Relaxed structures from a DFT study of these cases:
- an O vacancy with 2 N in place of 2 O beside it near the interface of amorphous Al2O3 on amorphous InGaZn4O7
- an O vacancy near the interface of amorphous Al2O3 on amorphous InGaZn4O7

They can include metastable forms and reference structures, such as a clean host or a free molecule. Learned potentials proposed many of the starting structures, and made any amorphous part.

A periodic cell (Al52Ga11In11N2O152Zn44), relaxed in r2SCAN:
272
Lattice="11 0 0 0 11 0 0 0 25.5228" pbc="T T T"
O 2.223 0.329 0.029
Zn 3.603 4.406 0.031
Al 3.664 1.359 0.057
Zn 0.599 1.345 0.208
O 5.561 3.923 0.169
O 8.6 7.754 0.178
Al 10.731 4.584 0.324
Zn 2.298 6.97 0.355
Zn 10.562 7.914 0.394
Zn 5.126 8.645 0.353
Ga 6.692 0.51 0.511
In 7.597 5.822 0.646
O 7.051 9.739 0.577
O 3.245 8.841 0.787
Zn 8.647 2.332 1.431
O 3.011 5.603 1.443
O 6.036 7.201 1.424
O 3.974 1.886 1.72
O 10.444 1.562 1.834
O 6.9 1.372 2.131
O 7.77 4.007 2.07
O 10.872 4.48 2.115
O 0.87 7.62 2.082
In 7.756 8.46 2.125
In 5.719 3.2 2.274
Zn 4.48 6.534 2.377
Zn 1.351 5.72 2.561
O 8.729 6.622 2.596
Zn 2.357 8.906 2.612
Zn 10.7 10.913 2.83
Ga 3.039 0.954 3.048
O 9.522 9.378 2.998
O 1.661 10.68 3.056
Zn 0.315 2.811 3.165
O 4.877 4.884 3.326
Zn 10.46 7.669 3.506
O 3.777 7.901 3.628
In 8.899 4.841 3.681
O 6.929 9.567 3.673
O 2.146 2.439 3.794
O 4.397 10.984 3.821
Zn 6.314 0.614 3.85
O 5.49 2.503 4.391
O 1.905 5.464 4.451
Zn 5.229 8.965 4.455
In 3.401 3.866 4.614
Ga 8.62 9.993 4.646
O 10.161 3.386 4.698
O 10.243 0.172 4.826
O 0.888 8.369 4.838
Zn 5.705 5.759 4.86
O 9.902 6.318 5.106
Zn 2.573 7.298 5.07
Zn 0.995 10.328 5.227
O 7.519 5.017 5.324
O 7.623 0.4 5.41
O 6.307 7.389 5.608
Zn 4.291 0.568 5.683
In 0.321 4.849 5.771
O 8.866 8.634 5.879
Zn 9.376 1.562 5.954
Ga 8.07 6.861 6.021
O 4.587 4.646 6.088
O 2.424 0.311 6.154
In 6.407 3.234 6.198
O 4.961 9.749 6.232
In 10.724 7.965 6.595
O 1.72 3.607 6.708
O 3.197 7.701 6.849
Zn 6.594 10.729 6.948
Zn 1.463 1.665 7.035
O 5.378 1.435 7.072
O 8.149 2.47 7.182
Zn 5.34 8.133 7.269
Zn 2.849 9.621 7.305
O 0.761 9.552 7.381
O 0.451 6.182 7.509
O 10.649 1.503 7.627
O 8.571 6.843 7.865
Zn 4.565 5.08 7.97
O 6.128 3.992 8.24
Zn 2.242 6.836 8.246
O 6.702 9.488 8.441
Zn 4.145 1.209 8.561
Zn 9.629 2.859 8.603
Ga 1.819 3.87 8.558
O 5.486 6.71 8.551
Zn 10.943 10.802 8.584
Zn 6.901 2.301 8.789
O 2.495 2.171 8.909
Zn 7.176 5.578 8.897
O 3.757 10.317 8.891
Zn 10.075 5.718 8.993
O 2.994 5.162 9.115
O 8.658 4.408 9.406
O 0.279 4.032 9.516
In 8.239 8.415 9.46
O 9.485 10.108 9.702
O 2.018 7.827 9.836
O 5.612 1.305 9.936
Zn 5.601 10.19 10.01
O 1.058 0.032 10.203
O 8.436 1.978 10.154
O 10.071 7.103 10.41
Zn 5.337 7.279 10.361
O 7.319 6.909 10.65
In 2.711 9.63 10.61
Ga 8.451 0.269 10.785
In 2.002 1.766 10.976
Ga 8.272 3.62 11.149
Zn 3.272 5.071 11.136
Ga 0.77 7.324 11.052
O 4.621 8.867 11.184
O 7.227 9.99 11.192
Ga 5.284 2.374 11.405
O 6.445 3.821 11.361
O 3.599 3.175 11.54
Zn 10.841 10.322 11.521
Zn 0.177 4.384 11.564
O 3.195 0.272 11.819
O 4.659 6.168 11.883
O 9.377 4.771 12.029
O 1.529 5.818 11.957
Zn 8.779 6.656 12.069
O 0.799 8.813 12.106
O 0.497 2.574 12.178
O 9.457 0.325 12.335
Zn 6.258 5.402 12.464
O 5.515 1.336 12.935
Zn 4.718 7.939 12.953
Zn 7.603 9.583 13.039
O 8.161 2.612 13.216
Ga 9.924 1.952 13.313
Al 3.959 0.517 13.356
O 8.873 8.124 13.49
O 7.535 5.825 13.758
Al 1.982 6.157 13.774
O 2.999 7.596 13.776
Zn 10.786 8.475 13.807
Zn 1.392 2.582 14.103
Zn 4.143 3.301 14.064
O 6.265 8.389 14.094
O 3.066 1.691 14.234
O 2.592 4.518 14.17
O 4.17 10.024 14.285
O 0.081 1.08 14.375
Ga 6.845 1.826 14.375
O 10.404 3.63 14.423
O 0.395 6.705 14.36
Zn 8.552 4.283 14.508
O 7.106 10.802 14.579
O 1.155 9.572 14.785
Al 7.623 7.301 14.864
Al 2.801 8.961 14.88
N 5.59 2.984 15.304
Al 5.706 9.777 15.265
Al 0.282 10.888 15.579
O 8.107 1.675 15.883
Al 6.151 4.787 16.046
O 9.651 10.139 15.96
Al 10.807 3.785 16.107
Al 2.771 4.549 16.076
O 4.43 5.234 16.074
O 6.541 6.579 16.107
Al 0.473 6.721 16.131
Al 8.087 10.964 16.134
O 1.535 3.243 16.158
O 2.144 6.207 16.151
O 9.037 7.392 16.221
O 5.387 0.167 16.542
N 7.93 4.343 16.452
O 3.324 8.656 16.503
O 6.622 9.046 16.645
Al 5.055 1.895 16.841
O 10.579 5.391 16.785
O 0.962 0.51 16.995
O 0.47 8.223 17.111
Al 9.774 8.767 17.081
O 10.127 2.781 17.292
Al 8.229 2.694 17.367
Al 8.856 5.638 17.399
Al 1.671 1.99 17.455
Al 3.59 6.297 17.468
O 3.44 1.651 17.723
Al 6.446 7.479 17.697
Al 2.121 8.73 17.789
O 3.043 4.609 17.92
O 7.751 10.963 17.881
O 6.251 2.615 18.002
Al 6.101 10.286 17.995
O 5.12 6.452 18.387
O 7.812 6.629 18.513
O 2.609 7.262 18.611
O 9.566 9.438 18.704
O 2.37 10.132 18.809
O 1.23 2.849 18.949
O 9.284 4.628 19.015
O 5.837 8.814 18.967
O 8.831 1.96 19.058
Al 10.295 3.093 19.097
Al 8.987 0.184 19.24
Al 3.442 0.524 19.169
O 5.202 0.266 19.307
Al 2.557 4.102 19.508
Al 5.858 3.107 19.637
O 6.548 4.698 20.047
O 1.213 5.306 20.03
O 4.039 3.051 20.076
Al 8.261 5.64 20.058
Al 5.287 5.932 20.064
O 0.845 8.453 20.121
Al 10.117 8.546 20.094
O 10.758 0.286 20.255
Al 2.107 6.98 20.299
O 9.406 7.034 20.436
Al 1.306 10.201 20.364
Al 5.053 8.664 20.546
O 3.661 5.566 20.619
O 7.844 10.81 20.589
O 2.551 0.498 20.748
Al 6.198 0.369 20.856
O 10.598 3.066 20.935
O 3.353 8.358 20.989
O 6.055 2.106 21.102
O 5.911 7.197 21.156
Al 0.615 4.42 21.408
O 5.369 10.005 21.63
Al 10.819 1.459 21.657
O 9.623 9.215 21.672
Al 4.42 2.623 21.811
O 2.223 3.801 22.014
O 8.439 5.561 21.983
O 1.889 6.64 22.119
Al 9.088 7.296 22.168
Al 8.485 10.504 22.245
O 1.054 10.089 22.334
Al 2.442 0.346 22.536
O 9.316 1.152 22.542
Al 3.344 5.337 22.479
O 4.075 1.157 22.742
Al 3.026 8.08 22.743
O 4.779 4.082 22.797
O 1.154 1.63 22.918
O 6.901 0.343 23.006
O 10.835 4.839 22.961
O 7.698 7.951 22.99
O 4.271 6.837 23.141
Al 6.034 7.237 23.051
Al 8.999 4.605 23.317
O 10.496 7.501 23.27
Al 10.692 9.326 23.34
O 7.603 3.395 23.397
Al 5.137 10.585 23.372
O 3.329 9.872 23.494
Al 7.967 1.68 23.557
Al 0.877 6.362 23.644
Al 1.712 3.265 23.746
O 9.028 9.958 23.909
Al 6.089 4.232 23.993
O 2.344 5.096 24.078
O 5.817 8.88 24.082
O 6.593 5.895 24.187
O 2 7.875 24.217
Al 7.759 8.896 24.547
O 3.087 2.737 24.742
Al 2.178 9.59 25.002
O 5.094 0.425 25.094
O 0.455 3.165 25.089
O 9.118 4.747 25.113
O 0.357 9.55 25.064
O 8.059 1.5 25.289
O 0.401 6.153 25.416

A periodic cell (Al52Ga11In11N2O152Zn44, charge +1, net moment 1 μB), relaxed in r2SCAN:
272
Lattice="11 0 0 0 11 0 0 0 25.5228" pbc="T T T"
O 2.251 0.332 0.028
Zn 3.653 4.422 0.038
Al 3.695 1.358 0.069
Zn 0.629 1.344 0.241
O 5.616 3.955 0.162
O 8.62 7.739 0.173
Al 10.764 4.583 0.334
Zn 2.316 6.982 0.366
Zn 10.581 7.905 0.404
Zn 5.15 8.636 0.357
Ga 6.717 0.504 0.52
In 7.61 5.808 0.64
O 7.076 9.733 0.583
O 3.268 8.842 0.79
Zn 8.667 2.331 1.426
O 3.037 5.609 1.445
O 6.059 7.195 1.423
O 4.007 1.889 1.727
O 10.46 1.565 1.842
O 6.924 1.374 2.133
O 7.796 4.007 2.072
O 10.901 4.484 2.121
O 0.891 7.622 2.077
In 7.774 8.453 2.136
In 5.747 3.206 2.281
Zn 4.501 6.54 2.385
Zn 1.377 5.721 2.569
O 8.758 6.623 2.597
Zn 2.372 8.913 2.622
Zn 10.711 10.917 2.846
O 9.536 9.377 3.01
Ga 3.059 0.962 3.055
O 1.678 10.691 3.056
Zn 0.33 2.817 3.178
O 4.902 4.888 3.329
Zn 10.481 7.671 3.505
O 3.791 7.905 3.633
In 8.914 4.849 3.691
O 6.944 9.569 3.678
O 2.166 2.448 3.796
O 4.416 10.992 3.829
Zn 6.334 0.619 3.855
O 5.508 2.506 4.401
O 1.92 5.471 4.462
Zn 5.235 8.985 4.456
In 3.42 3.877 4.611
O 10.175 3.397 4.706
Ga 8.633 9.992 4.659
O 10.252 0.176 4.838
O 0.911 8.383 4.83
Zn 5.717 5.771 4.868
O 9.916 6.332 5.12
Zn 2.591 7.304 5.081
Zn 1.012 10.344 5.237
O 7.532 5.031 5.333
O 7.63 0.398 5.424
O 6.318 7.403 5.611
Zn 4.302 0.592 5.688
In 0.333 4.86 5.783
O 8.877 8.642 5.906
Zn 9.377 1.567 5.964
Ga 8.079 6.872 6.036
O 4.595 4.656 6.093
O 2.436 0.34 6.166
In 6.416 3.251 6.203
O 4.942 9.758 6.238
In 10.75 7.978 6.585
O 1.718 3.623 6.739
O 3.193 7.703 6.868
Zn 6.588 10.726 6.947
Zn 1.46 1.685 7.04
O 5.386 1.442 7.098
O 8.15 2.484 7.189
Zn 5.331 8.127 7.255
Zn 2.867 9.635 7.308
O 0.779 9.566 7.375
O 0.446 6.199 7.528
O 10.647 1.519 7.635
O 8.548 6.837 7.892
Zn 4.547 5.073 7.982
O 6.122 3.997 8.248
Zn 2.239 6.847 8.274
O 6.675 9.483 8.436
O 5.473 6.713 8.548
Zn 4.126 1.221 8.567
Zn 9.617 2.877 8.604
Ga 1.806 3.884 8.588
Zn 10.94 10.808 8.568
Zn 6.869 2.293 8.784
O 2.492 2.191 8.95
Zn 7.162 5.576 8.899
O 3.741 10.33 8.918
Zn 10.073 5.737 9.004
O 2.989 5.168 9.146
O 8.657 4.426 9.441
O 0.263 4.047 9.544
In 8.198 8.412 9.453
O 9.478 10.094 9.683
O 2.014 7.823 9.874
O 5.584 1.313 9.964
Zn 5.566 10.199 9.998
O 8.422 1.976 10.136
O 1.044 0.04 10.195
Zn 5.253 7.326 10.321
O 10.071 7.1 10.454
In 2.687 9.641 10.639
Ga 8.434 0.265 10.745
O 7.277 6.898 10.673
In 1.974 1.766 10.996
Ga 8.256 3.605 11.145
Ga 0.779 7.315 11.104
O 7.207 9.985 11.147
Zn 3.22 5.078 11.188
O 4.602 8.896 11.22
Ga 5.255 2.382 11.425
O 6.431 3.814 11.356
Zn 10.803 10.303 11.469
O 3.572 3.179 11.627
Zn 0.146 4.388 11.587
O 4.621 6.202 11.848
O 3.132 0.268 11.889
O 1.494 5.804 12.004
Zn 8.806 6.695 12.046
O 9.331 4.757 12.097
O 0.798 8.842 12.117
O 0.45 2.562 12.183
O 9.418 0.293 12.316
Zn 6.308 5.517 12.263
O 5.435 1.382 12.996
Zn 4.687 7.907 12.966
Zn 7.582 9.618 12.99
O 8.135 2.591 13.197
Ga 9.897 1.895 13.301
Al 3.893 0.503 13.427
O 8.855 8.184 13.473
O 7.473 5.902 13.692
O 2.957 7.572 13.785
Zn 10.79 8.526 13.799
Al 1.9 6.147 13.895
Zn 4.078 3.263 14.006
Zn 1.353 2.583 14.106
O 6.245 8.414 14.113
O 2.521 4.464 14.158
O 3.014 1.657 14.344
Zn 8.613 4.382 14.264
O 0.233 6.696 14.274
O 0.068 1.027 14.356
Ga 6.806 1.891 14.378
O 4.141 10.019 14.391
O 10.367 3.554 14.45
O 7.083 10.845 14.505
Al 7.68 7.345 14.796
Al 2.813 8.884 14.941
O 1.183 9.54 14.882
Al 5.748 9.806 15.239
N 5.513 3.05 15.331
Al 0.287 10.883 15.6
O 8 1.675 15.896
Al 6.024 4.89 15.889
O 4.345 5.438 15.915
Al 2.699 4.585 16.036
O 1.943 6.188 15.986
O 9.642 10.161 15.975
Al 10.716 3.683 16.144
Al 0.222 6.718 16.063
O 6.604 6.658 16.093
O 9.172 7.391 16.133
Al 8.036 10.902 16.073
O 1.466 3.232 16.184
N 7.852 4.574 16.197
O 5.44 0.183 16.569
O 3.335 8.405 16.558
O 6.885 9.208 16.62
Al 5.066 1.925 16.836
O 10.529 5.301 16.816
O 0.902 0.542 17.033
O 0.433 8.19 17.138
Al 9.764 8.779 17.081
O 9.873 2.773 17.334
Al 3.597 6.463 17.319
Al 1.718 1.976 17.439
Al 8.863 5.505 17.479
Al 8.155 2.13 17.641
O 3.471 1.639 17.73
Al 6.518 7.509 17.707
O 3.089 4.667 17.812
Al 2.058 8.653 17.835
O 7.837 0.206 17.899
O 6.333 2.576 18.041
Al 6.194 10.377 18.036
O 5.132 6.511 18.318
O 7.86 6.617 18.487
O 2.58 7.185 18.603
O 9.513 9.419 18.718
O 2.412 10.1 18.769
O 1.208 2.886 18.875
O 5.91 8.854 18.91
Al 10.29 3.096 19.141
O 9.244 4.596 19.068
Al 3.482 0.485 19.162
O 5.247 0.276 19.337
O 8.916 1.897 19.304
Al 9.098 0.125 19.378
Al 2.567 4.137 19.39
Al 5.851 3.137 19.658
O 4.034 3.099 20.022
O 6.54 4.735 20.019
O 1.246 5.266 20.033
Al 5.28 5.974 20.003
Al 8.25 5.646 20.103
O 0.87 8.434 20.066
Al 10.142 8.518 20.087
O 10.81 0.233 20.275
Al 2.157 6.934 20.3
O 9.408 7.026 20.439
Al 1.364 10.155 20.374
Al 5.086 8.695 20.513
O 3.677 5.602 20.598
O 7.837 10.752 20.606
O 2.583 0.477 20.728
Al 6.223 0.404 20.945
O 10.684 3.041 20.952
O 3.372 8.375 20.952
O 6.026 2.145 21.11
O 5.943 7.223 21.099
Al 0.709 4.378 21.431
O 5.371 10.005 21.635
Al 10.853 1.433 21.675
O 9.67 9.207 21.667
Al 4.342 2.673 21.8
O 2.324 3.754 22.04
O 8.466 5.558 22.001
O 1.918 6.634 22.109
Al 9.117 7.292 22.177
O 1.109 10.049 22.321
Al 8.496 10.459 22.262
Al 2.475 0.338 22.533
O 9.336 1.12 22.528
Al 3.397 5.354 22.484
O 4.085 1.172 22.724
Al 3.046 8.1 22.724
O 4.817 4.113 22.78
O 1.186 1.609 22.925
O 6.909 0.358 22.966
O 10.892 4.819 22.957
Al 6.063 7.255 23.026
O 7.719 7.984 22.957
O 4.305 6.866 23.103
Al 9.051 4.592 23.322
O 10.526 7.488 23.267
Al 10.727 9.312 23.344
O 7.647 3.393 23.386
Al 5.148 10.581 23.384
Al 7.995 1.676 23.549
O 3.358 9.877 23.495
Al 0.918 6.358 23.649
Al 1.761 3.258 23.775
O 9.051 9.944 23.915
Al 6.131 4.244 23.972
O 2.387 5.104 24.073
O 5.848 8.886 24.084
O 6.624 5.914 24.16
O 2.035 7.874 24.208
Al 7.779 8.884 24.558
O 3.143 2.746 24.754
Al 2.205 9.589 25.007
O 5.123 0.427 25.089
O 0.499 3.162 25.103
O 9.153 4.741 25.113
O 0.386 9.542 25.059
O 8.079 1.488 25.279
O 0.433 6.15 25.414

A periodic cell (Al52Ga11In11N2O152Zn44, charge +1, net moment 1 μB), relaxed in r2SCAN:
272
Lattice="11 0 0 0 11 0 0 0 25.5228" pbc="T T T"
O 2.22 0.33 0.02
Zn 3.619 4.416 0.027
Al 3.664 1.359 0.06
Zn 0.603 1.351 0.219
O 5.585 3.947 0.158
O 8.591 7.736 0.16
Al 10.733 4.582 0.335
Zn 2.28 6.98 0.382
Zn 10.552 7.9 0.398
Zn 5.128 8.631 0.362
Ga 6.688 0.5 0.516
In 7.587 5.803 0.634
O 7.047 9.729 0.577
O 3.246 8.841 0.791
Zn 8.648 2.324 1.423
O 3.017 5.599 1.443
O 6.042 7.187 1.419
O 3.982 1.889 1.719
O 10.446 1.564 1.833
O 6.901 1.372 2.128
O 7.781 4.003 2.067
O 10.877 4.479 2.126
O 0.886 7.612 2.076
In 7.764 8.446 2.12
In 5.729 3.203 2.269
Zn 4.484 6.531 2.377
Zn 1.363 5.71 2.574
O 8.752 6.621 2.588
Zn 2.367 8.904 2.628
Zn 10.715 10.909 2.818
O 9.534 9.375 2.978
Ga 3.052 0.956 3.053
O 1.674 10.683 3.054
Zn 0.326 2.804 3.17
O 4.897 4.886 3.323
Zn 10.475 7.672 3.504
O 3.79 7.896 3.633
In 8.921 4.843 3.674
O 6.939 9.558 3.663
Zn 6.322 0.606 3.842
O 2.157 2.438 3.804
O 4.409 10.981 3.821
O 5.477 2.502 4.394
O 1.923 5.459 4.459
Zn 5.24 8.967 4.457
In 3.427 3.864 4.608
Ga 8.634 9.994 4.625
O 10.178 3.384 4.706
O 10.258 0.171 4.811
O 0.911 8.372 4.831
Zn 5.716 5.776 4.856
O 9.926 6.317 5.107
Zn 2.591 7.292 5.08
Zn 1.012 10.333 5.227
O 7.534 5.032 5.311
O 7.631 0.395 5.392
O 6.321 7.399 5.615
Zn 4.315 0.58 5.68
In 0.341 4.848 5.778
Zn 9.39 1.571 5.916
O 8.892 8.638 5.854
Ga 8.091 6.876 6.007
O 4.599 4.663 6.087
O 2.447 0.323 6.16
In 6.419 3.255 6.177
O 4.965 9.753 6.235
In 10.743 7.968 6.588
O 1.741 3.613 6.734
O 3.216 7.697 6.86
Zn 6.615 10.716 6.933
Zn 1.47 1.682 7.001
O 5.404 1.437 7.085
O 8.159 2.469 7.141
Zn 5.352 8.132 7.271
Zn 2.87 9.622 7.298
O 0.781 9.558 7.373
O 0.479 6.189 7.513
O 10.668 1.507 7.604
O 8.598 6.878 7.855
Zn 4.573 5.075 7.976
O 6.144 3.993 8.229
Zn 2.267 6.838 8.264
O 6.717 9.486 8.435
Zn 9.633 2.866 8.54
Zn 4.143 1.202 8.551
Ga 1.833 3.873 8.582
O 5.495 6.712 8.562
Zn 10.963 10.811 8.573
Zn 6.876 2.262 8.723
Zn 7.189 5.609 8.83
O 3.769 10.313 8.898
O 2.542 2.202 8.979
Zn 10.117 5.743 8.99
O 3.017 5.158 9.151
O 8.682 4.443 9.305
O 0.288 4.027 9.528
In 8.259 8.427 9.463
O 9.505 10.123 9.703
O 5.612 1.297 9.93
O 2.029 7.824 9.854
Zn 5.607 10.177 9.997
O 8.427 1.998 10.089
O 1.072 0.05 10.192
O 10.093 7.098 10.437
Zn 5.373 7.275 10.381
In 2.716 9.632 10.61
O 7.35 6.914 10.655
Ga 8.464 0.302 10.76
In 2.013 1.768 11.005
Ga 8.279 3.673 11.003
Ga 0.79 7.33 11.081
Zn 3.296 5.083 11.161
O 4.63 8.862 11.201
O 7.242 10.017 11.17
Ga 5.345 2.347 11.409
O 6.475 3.816 11.361
Zn 10.845 10.361 11.513
Zn 0.202 4.375 11.563
O 3.675 3.184 11.703
O 3.138 0.243 11.877
O 4.708 6.15 11.91
O 9.384 4.716 11.975
O 1.544 5.815 11.97
Zn 8.818 6.622 12.066
O 0.804 8.847 12.109
O 0.554 2.594 12.247
O 9.473 0.411 12.303
Zn 6.317 5.39 12.489
O 5.515 1.239 12.898
Zn 4.71 7.905 12.961
Zn 7.574 9.585 13
O 8.078 2.598 13.317
Al 3.962 0.452 13.383
Ga 9.874 2.007 13.356
O 8.883 8.17 13.479
O 7.617 5.843 13.759
Al 1.939 6.132 13.811
O 2.984 7.557 13.786
Zn 10.804 8.509 13.792
Zn 4.07 3.3 13.855
Zn 1.412 2.486 14.118
O 6.276 8.387 14.086
O 2.532 4.47 14.159
O 3.103 1.628 14.305
O 0.328 6.705 14.307
O 0.039 1.078 14.401
Ga 6.822 1.696 14.359
O 4.16 9.972 14.356
O 10.254 3.622 14.458
Zn 8.367 4.224 14.637
O 7.091 10.773 14.579
Al 7.721 7.338 14.799
Al 2.802 8.888 14.919
O 1.174 9.559 14.857
N 5.333 2.642 15.219
Al 5.736 9.737 15.274
Al 0.247 10.878 15.602
O 7.972 1.625 15.947
O 4.426 5.247 15.915
Al 2.756 4.513 16.03
O 9.625 10.135 15.992
O 1.506 3.191 16.147
Al 10.778 3.713 16.102
O 2.038 6.15 16.07
Al 0.329 6.702 16.082
O 6.594 6.813 16.103
O 9.152 7.36 16.183
Al 8.019 10.883 16.209
Al 6.055 5.221 16.548
O 3.329 8.407 16.536
O 5.305 0.053 16.61
N 7.707 4.357 16.577
O 6.851 9.187 16.657
O 10.529 5.317 16.766
Al 4.952 1.774 16.885
O 0.892 0.492 17.039
O 0.469 8.173 17.138
Al 9.788 8.761 17.098
O 10.001 2.781 17.293
Al 3.531 6.418 17.3
Al 8.104 2.64 17.42
Al 1.637 1.955 17.467
Al 8.862 5.575 17.451
Al 6.549 7.616 17.712
O 3.38 1.599 17.766
O 3.083 4.644 17.832
Al 2.087 8.671 17.838
O 7.723 0.057 17.974
O 6.142 2.565 17.997
Al 6.105 10.339 18.075
O 5.237 6.295 18.154
O 7.841 6.663 18.506
O 2.67 7.225 18.633
O 9.526 9.436 18.71
O 2.378 10.098 18.8
O 1.191 2.895 18.895
O 5.753 8.784 18.901
O 9.291 4.658 19.042
O 8.776 2.005 19.137
Al 10.255 3.103 19.099
Al 3.424 0.486 19.205
Al 8.975 0.216 19.294
O 5.181 0.243 19.381
Al 2.553 4.128 19.413
Al 5.815 3.09 19.643
O 4 3.072 20.044
O 6.546 4.69 19.986
O 1.235 5.293 20.02
Al 5.292 5.929 19.961
Al 8.259 5.649 20.091
O 0.84 8.438 20.073
Al 10.107 8.546 20.089
O 10.738 0.285 20.251
Al 2.131 6.954 20.306
O 9.395 7.04 20.444
Al 1.287 10.182 20.372
Al 5.024 8.673 20.544
O 3.68 5.595 20.569
O 7.819 10.793 20.615
O 2.511 0.492 20.747
O 10.619 3.058 20.927
Al 6.192 0.391 20.965
O 3.328 8.375 20.983
O 6.001 2.131 21.118
O 5.912 7.194 21.066
Al 0.66 4.393 21.403
Al 10.812 1.456 21.664
O 9.64 9.215 21.674
O 5.359 9.976 21.654
Al 4.332 2.654 21.806
O 2.275 3.774 22.018
O 8.443 5.558 21.988
O 1.899 6.627 22.111
Al 9.095 7.296 22.175
O 1.048 10.075 22.325
Al 8.485 10.484 22.255
Al 2.425 0.342 22.544
O 9.307 1.141 22.54
Al 3.368 5.346 22.467
O 4.052 1.154 22.722
Al 3.019 8.088 22.744
O 4.784 4.102 22.78
O 1.145 1.631 22.923
O 10.861 4.819 22.948
O 6.876 0.359 22.973
Al 6.039 7.239 23.021
O 7.687 7.974 22.95
O 4.284 6.854 23.095
Al 9.021 4.591 23.314
O 10.501 7.489 23.269
Al 10.69 9.316 23.348
O 7.614 3.396 23.384
Al 5.114 10.568 23.391
O 3.317 9.869 23.498
Al 7.958 1.681 23.551
Al 0.891 6.351 23.648
Al 1.723 3.271 23.759
O 9.016 9.948 23.913
Al 6.099 4.239 23.971
O 2.36 5.1 24.067
O 5.816 8.873 24.085
O 6.598 5.905 24.156
O 2.007 7.864 24.217
Al 7.745 8.882 24.547
O 3.107 2.742 24.738
Al 2.175 9.584 25.013
O 5.09 0.42 25.09
O 0.472 3.171 25.101
O 9.126 4.739 25.107
O 0.356 9.537 25.064
O 8.047 1.49 25.28
O 0.404 6.146 25.415
